Relaxed surfaces of TiGa (P4/mmm)

Miller indices refer to the conventional cell with roughly a = 2.8 Å, c = 4.0 Å. A slab's termination, or an adsorbate's site, needn't be the most stable one. Unless it was free, the lattice is the bulk crystal's, which may come from another functional.

A (110) slab (8 Ga and 8 Ti atoms), relaxed in r2SCAN:
16
Lattice="3.9504 0 0 0 3.953 0 0 0 28.5354" pbc="T T F"
Ga 1.975 0 7.308
Ti 0 1.976 7.346
Ti 0 0 9.338
Ga 1.975 1.976 9.264
Ga 1.975 0 11.298
Ti 0 1.976 11.307
Ti 0 0 13.279
Ga 1.975 1.976 13.282
Ga 1.975 0 15.254
Ti 0 1.976 15.256
Ti 0 0 17.229
Ga 1.975 1.976 17.238
Ti 0 1.976 19.197
Ga 1.975 0 19.271
Ti 0 0 21.19
Ga 1.975 1.976 21.227

A (101) slab (7 Ga and 7 Ti atoms), relaxed in r2SCAN:
14
Lattice="2.7952 0 0 0 4.8393 0 0 0 28.3905" pbc="T T F"
Ga 1.398 0.772 7.244
Ti 0 3.208 7.421
Ga 1.398 4.027 9.629
Ti 0 1.594 9.65
Ga 1.398 2.409 11.916
Ti 0 4.826 11.908
Ga 1.398 0.801 14.195
Ti 0 3.221 14.195
Ti 0 1.615 16.482
Ga 1.398 4.032 16.474
Ti 0 0.008 18.74
Ga 1.398 2.415 18.762
Ti 0 3.233 20.97
Ga 1.398 0.83 21.147

A (211) slab (26 Ga and 26 Ti atoms), relaxed in r2SCAN:
52
Lattice="5.5885 0 0 2.7888 9.268 0 0 0 30.1933" pbc="T T F"
Ga 7.223 8.756 7.426
Ti 4.397 8.701 7.53
Ga 2.877 1.664 8.418
Ti 7.01 6.262 8.549
Ti 5.648 1.583 8.597
Ga 4.216 6.279 8.553
Ga 1.337 3.775 9.596
Ti 4.125 3.812 9.643
Ga 2.878 8.346 9.757
Ti 5.699 8.402 9.79
Ti 1.429 1.257 10.927
Ga 4.211 1.281 10.908
Ti 2.738 5.853 10.945
Ga 5.56 5.867 10.895
Ga 2.788 3.36 12.08
Ti 5.582 3.379 12.098
Ga 4.204 7.983 12.126
Ti 6.998 7.999 12.152
Ti 2.81 0.846 13.295
Ga 5.601 0.849 13.309
Ti 4.18 5.469 13.315
Ga 6.975 5.471 13.312
Ga 4.198 2.945 14.495
Ti 1.408 2.951 14.487
Ti 2.785 7.578 14.513
Ga 5.58 7.592 14.505
Ga 1.395 0.43 15.698
Ti 4.184 0.425 15.706
Ga 2.801 5.051 15.688
Ti 5.596 5.065 15.681
Ti 2.782 2.529 16.899
Ga 5.58 2.526 16.885
Ti 4.201 7.174 16.878
Ga 6.994 7.172 16.881
Ti 6.971 4.645 18.041
Ga 2.804 0.015 18.113
Ga 4.177 4.66 18.067
Ti 2.799 9.264 18.096
Ti 5.643 6.79 19.249
Ga 1.381 2.094 19.285
Ti 4.163 2.118 19.266
Ga 2.821 6.777 19.298
Ti 2.682 4.242 20.403
Ga 5.503 4.298 20.436
Ti 4.256 8.831 20.55
Ga 7.044 8.868 20.598
Ti 5.533 1.792 21.596
Ga 4.165 6.364 21.64
Ti 6.96 6.382 21.645
Ga 2.715 1.712 21.775
Ti 3.984 3.943 22.663
Ga 6.747 3.887 22.767

A (100) slab (12 Ga and 12 Ti atoms), relaxed in r2SCAN:
24
Lattice="2.7952 0 0 0 7.9007 0 0 0 31.471" pbc="T T F"
Ga 1.398 5.926 7.462
Ti 0 4.02 8.802
Ti 0 7.831 8.802
Ga 1.398 1.975 9.996
Ga 1.398 5.926 10.21
Ti 0 0.043 11.556
Ti 0 3.907 11.556
Ga 1.398 1.975 12.949
Ga 1.398 5.926 12.939
Ti 0 0.008 14.341
Ti 0 3.942 14.341
Ga 1.398 1.975 15.739
Ga 1.398 5.926 15.732
Ti 0 3.959 17.13
Ti 0 7.892 17.13
Ga 1.398 1.975 18.532
Ga 1.398 5.926 18.522
Ti 0 3.994 19.915
Ti 0 7.857 19.915
Ga 1.398 1.975 21.261
Ga 1.398 5.926 21.475
Ti 0 0.069 22.669
Ti 0 3.881 22.669
Ga 1.398 1.975 24.009
